Relaxed surfaces of Pd3Pb2Sb (P63/mmc)

Miller indices refer to the conventional cell with roughly a = 4.1 Å, c = 17.3 Å. A slab's termination, or an adsorbate's site, needn't be the most stable one. Unless it was free, the lattice is the bulk crystal's, which may come from another functional.

A (10-10) slab (12 Pb, 18 Pd and 6 Sb atoms), relaxed in r2SCAN+rVV10:
36
Lattice="4.1165 0 0 0 17.2676 0 0 0 23.9267" pbc="T T F"
Pb 0 1.502 7.22
Pb 0 7.132 7.22
Sb 0 12.951 7.421
Pd 2.058 0.048 8.424
Pd 2.058 8.586 8.424
Pd 2.058 2.911 8.505
Pd 2.058 5.723 8.505
Pd 2.058 11.566 8.505
Pd 2.058 14.336 8.505
Sb 0 4.317 9.528
Pb 0 10.046 9.547
Pb 0 15.855 9.547
Pb 2.058 1.437 10.8
Pb 2.058 7.197 10.8
Sb 2.058 12.951 10.79
Pd 0 0 11.963
Pd 0 2.925 11.955
Pd 0 5.709 11.955
Pd 0 8.634 11.963
Pd 0 11.559 11.972
Pd 0 14.343 11.972
Sb 2.058 4.317 13.137
Pb 2.058 10.071 13.127
Pb 2.058 15.831 13.127
Pb 0 1.412 14.38
Pb 0 7.222 14.38
Sb 0 12.951 14.398
Pd 2.058 2.932 15.422
Pd 2.058 5.702 15.422
Pd 2.058 11.545 15.421
Pd 2.058 14.357 15.421
Pd 2.058 8.682 15.503
Pd 2.058 17.219 15.503
Sb 0 4.317 16.505
Pb 0 10.136 16.707
Pb 0 15.765 16.707

A (20-21) slab (24 Pb, 36 Pd and 12 Sb atoms), relaxed in r2SCAN+rVV10 with the first 29 atoms held:
72
Lattice="4.1165 0 0 2.0583 34.7188 0 0 0 26.5361" pbc="T T F"
Pd 2.058 28.309 11.202
Pb 2.058 6.527 11.343
Pd 2.058 31.076 11.488
Sb 4.117 20.982 11.641
Pd 2.058 33.987 11.788
Sb 2.058 12.272 11.936
Pd 4.117 2.178 12.089
Pb 4.117 26.727 12.234
Pd 4.117 4.946 12.375
Pb 2.058 18.017 12.529
Pd 4.117 7.856 12.675
Pb 4.117 32.414 12.821
Pd 4.117 10.766 12.975
Pb 2.058 23.703 13.116
Pd 4.117 13.534 13.261
Sb 2.058 3.44 13.414
Pd 4.117 16.444 13.562
Sb 2.058 29.448 13.709
Pd 4.117 19.354 13.862
Pb 2.058 9.185 14.007
Pd 4.117 22.122 14.148
Pb 4.117 0.475 14.302
Pd 4.117 25.032 14.448
Pb 2.058 14.871 14.594
Pd 4.117 27.943 14.748
Pb 4.117 6.161 14.889
Pd 4.117 30.71 15.034
Sb 2.058 20.616 15.187
Pd 4.117 33.621 15.335
Pb 4.117 1.268 7.306
Pb 4.117 6.884 7.783
Pd 4.117 34.418 8.347
Sb 4.117 12.623 8.594
Pd 2.058 2.549 8.704
Pd 2.058 5.344 8.891
Pb 4.117 18.441 9.003
Pd 2.058 8.188 9.143
Pb 2.058 32.759 9.237
Pd 2.058 11.132 9.523
Pb 4.117 24.049 9.606
Sb 4.117 3.852 9.815
Pd 2.058 13.892 9.811
Pd 2.058 16.865 10.038
Sb 4.117 29.793 10.216
Pb 4.117 9.515 10.42
Pd 2.058 19.719 10.412
Pd 2.058 22.491 10.695
Pb 2.058 0.792 10.816
Pd 2.058 25.379 10.933
Pb 4.117 15.292 11.014
Sb 4.117 11.886 15.546
Pd 2.058 1.832 15.576
Pd 2.058 4.575 15.837
Pb 2.058 26.305 15.781
Pb 4.117 17.578 16.104
Pd 2.058 7.505 16.178
Pd 2.058 10.381 16.445
Pb 2.058 32.22 16.439
Pd 2.058 13.173 16.723
Pb 4.117 23.318 16.689
Sb 4.117 3.09 16.783
Pd 2.058 16.017 17.093
Pd 2.058 18.969 17.303
Sb 4.117 28.801 17.292
Pb 4.117 8.809 17.529
Pd 2.058 21.71 17.622
Pd 2.058 24.589 17.987
Pb 4.117 14.448 18.14
Pd 2.058 30.131 18.062
Pd 2.058 27.36 18.315
Sb 4.117 20.22 18.539
Pb 4.117 25.816 19.402

A (10-11) slab (12 Pb, 18 Pd and 6 Sb atoms), relaxed in r2SCAN+rVV10 with the first 15 atoms held:
36
Lattice="4.1165 0 0 2.0583 17.6318 0 0 0 25.476" pbc="T T F"
Sb 2.058 11.482 10.701
Pd 4.117 7.014 10.992
Sb 2.058 2.546 11.283
Pd 4.117 9.879 11.584
Pb 2.058 17.138 11.869
Pd 4.117 12.604 12.146
Pb 2.058 8.202 12.451
Pd 4.117 15.469 12.738
Pb 4.117 5.105 13.025
Pd 2.058 0.703 13.33
Pb 2.058 13.8 13.607
Pd 2.058 3.428 13.892
Sb 4.117 10.761 14.193
Pd 2.058 6.293 14.484
Sb 4.117 1.825 14.775
Sb 4.117 12.238 7.441
Pd 2.058 10.674 8.232
Pb 2.058 0.327 8.385
Pd 2.058 13.391 8.772
Pb 4.117 8.898 8.899
Pd 2.058 16.291 9.259
Pb 2.058 5.755 9.479
Pd 4.117 1.431 9.937
Pb 4.117 14.626 10.096
Pd 4.117 4.147 10.501
Pd 2.058 9.162 14.984
Pb 4.117 16.317 15.378
Pd 2.058 11.881 15.547
Pb 4.117 7.605 16.043
Pd 2.058 14.662 16.214
Pb 2.058 4.286 16.51
Pd 2.058 17.565 16.703
Pb 4.117 12.986 17.091
Pd 4.117 2.595 17.336
Pd 4.117 5.48 17.665
Sb 2.058 1.015 18.081

A (11-20) slab (20 Pb, 30 Pd and 10 Sb atoms), relaxed in r2SCAN+rVV10:
60
Lattice="7.13 0 0 0 17.2676 0 0 0 22.653" pbc="T T F"
Pb 4.763 1.418 7.136
Pb 4.763 7.216 7.136
Pb 2.367 10.052 7.136
Pb 2.367 15.85 7.136
Sb 2.224 4.317 7.151
Sb 4.906 12.951 7.151
Pd 0 0 7.277
Pd 0 8.634 7.277
Pd 7.123 2.901 7.403
Pd 7.123 5.733 7.403
Pd 0.007 11.535 7.403
Pd 0.007 14.366 7.403
Pd 3.515 2.934 9.123
Pd 3.515 5.7 9.123
Pd 3.615 11.568 9.123
Pd 3.615 14.334 9.123
Sb 5.89 4.317 9.246
Sb 1.24 12.951 9.246
Pd 3.565 0 9.265
Pb 1.198 1.404 9.286
Pb 1.198 7.23 9.286
Pd 3.565 8.634 9.265
Pb 5.932 10.038 9.286
Pb 5.932 15.864 9.286
Pd 0 0 11.327
Pb 4.702 1.544 11.327
Pd 0.019 2.939 11.327
Sb 2.427 4.317 11.327
Pd 0.019 5.695 11.327
Pb 4.702 7.09 11.327
Pd 0 8.634 11.327
Pb 2.428 10.177 11.327
Pd 7.111 11.573 11.327
Sb 4.703 12.951 11.327
Pd 7.111 14.329 11.327
Pb 2.428 15.724 11.327
Pd 3.565 0 13.388
Pb 1.198 1.404 13.367
Sb 5.89 4.317 13.407
Pb 1.198 7.23 13.367
Pd 3.565 8.634 13.388
Pb 5.932 10.038 13.367
Sb 1.24 12.951 13.407
Pb 5.932 15.864 13.367
Pd 3.515 2.934 13.53
Pd 3.515 5.7 13.53
Pd 3.615 11.568 13.53
Pd 3.615 14.334 13.53
Pd 7.123 2.901 15.25
Pd 7.123 5.733 15.25
Pd 0.007 11.535 15.25
Pd 0.007 14.366 15.25
Pd 0 0 15.376
Pd 0 8.634 15.376
Pb 4.763 1.418 15.517
Sb 2.224 4.317 15.502
Pb 4.763 7.216 15.517
Pb 2.367 10.052 15.517
Sb 4.906 12.951 15.502
Pb 2.367 15.85 15.517

A (21-30) slab (32 Pb, 48 Pd and 16 Sb atoms), relaxed in r2SCAN+rVV10:
96
Lattice="10.8913 0 0 0 17.2676 0 0 0 24.7504" pbc="T T F"
Pb 0.915 1.542 7.298
Pb 0.915 7.092 7.298
Sb 0.935 12.951 7.304
Pd 3.13 0.004 7.799
Pd 3.13 8.629 7.799
Pd 3.26 2.903 7.947
Pd 3.26 5.73 7.947
Pd 3.065 11.521 7.907
Pd 3.065 14.381 7.907
Sb 5.507 4.317 8.036
Pb 5.46 10.075 8.06
Pb 5.46 15.826 8.06
Pb 7.773 1.572 8.42
Pb 7.773 7.062 8.42
Sb 7.913 12.951 8.546
Pd 10.125 0.094 9.001
Pd 10.125 8.54 9.001
Pd 10.236 11.578 8.989
Pd 10.236 14.324 8.989
Pd 10.165 2.932 9.058
Pd 10.165 5.702 9.058
Sb 1.582 4.317 9.406
Pb 1.528 9.988 9.527
Pb 1.528 15.914 9.527
Sb 3.961 12.951 9.907
Pb 3.943 1.335 10.022
Pb 3.943 7.299 10.022
Pd 6.353 0 10.305
Pd 6.185 2.932 10.296
Pd 6.185 5.702 10.296
Pd 6.353 8.634 10.305
Pd 6.289 11.566 10.271
Pd 6.289 14.335 10.271
Sb 8.517 4.317 10.718
Pb 8.631 10.136 10.683
Pb 8.631 15.766 10.683
Sb 10.886 12.951 11.246
Pb 0.041 1.482 11.262
Pb 0.041 7.152 11.262
Pd 2.368 2.935 11.717
Pd 2.368 5.699 11.717
Pd 2.348 11.572 11.72
Pd 2.348 14.329 11.72
Pd 2.356 8.646 11.835
Pd 2.356 17.256 11.835
Pb 4.738 10.125 12.144
Pb 4.738 15.776 12.144
Sb 4.698 4.317 12.195
Pb 6.931 1.491 12.607
Pb 6.931 7.142 12.607
Sb 6.971 12.951 12.555
Pd 9.313 0.012 12.915
Pd 9.313 8.622 12.915
Pd 9.321 2.939 13.031
Pd 9.321 5.695 13.031
Pd 9.302 11.569 13.033
Pd 9.302 14.333 13.033
Sb 0.783 4.317 13.505
Pb 0.737 10.115 13.488
Pb 0.737 15.786 13.488
Sb 3.153 12.951 14.033
Pb 3.038 1.502 14.068
Pb 3.038 7.132 14.068
Pd 5.316 0 14.446
Pd 5.316 8.634 14.446
Pd 5.381 2.933 14.479
Pd 5.381 5.701 14.479
Pd 5.484 11.566 14.454
Pd 5.484 14.335 14.454
Pb 7.727 9.969 14.729
Pb 7.727 15.933 14.729
Sb 7.708 4.317 14.843
Pb 10.141 1.354 15.224
Pb 10.141 7.28 15.224
Sb 10.087 12.951 15.345
Pd 1.544 8.728 15.749
Pd 1.505 11.566 15.692
Pd 1.505 14.336 15.692
Pd 1.544 17.173 15.749
Pd 1.433 2.944 15.761
Pd 1.433 5.69 15.761
Sb 3.756 4.317 16.204
Pb 3.896 10.206 16.33
Pb 3.896 15.695 16.33
Pb 6.209 1.442 16.69
Pb 6.209 7.192 16.69
Sb 6.163 12.951 16.714
Pd 8.604 2.887 16.844
Pd 8.604 5.747 16.844
Pd 8.409 11.537 16.803
Pd 8.409 14.364 16.803
Pd 8.539 8.638 16.951
Pd 8.539 17.263 16.951
Sb 10.734 4.317 17.447
Pb 10.755 10.176 17.452
Pb 10.755 15.726 17.452
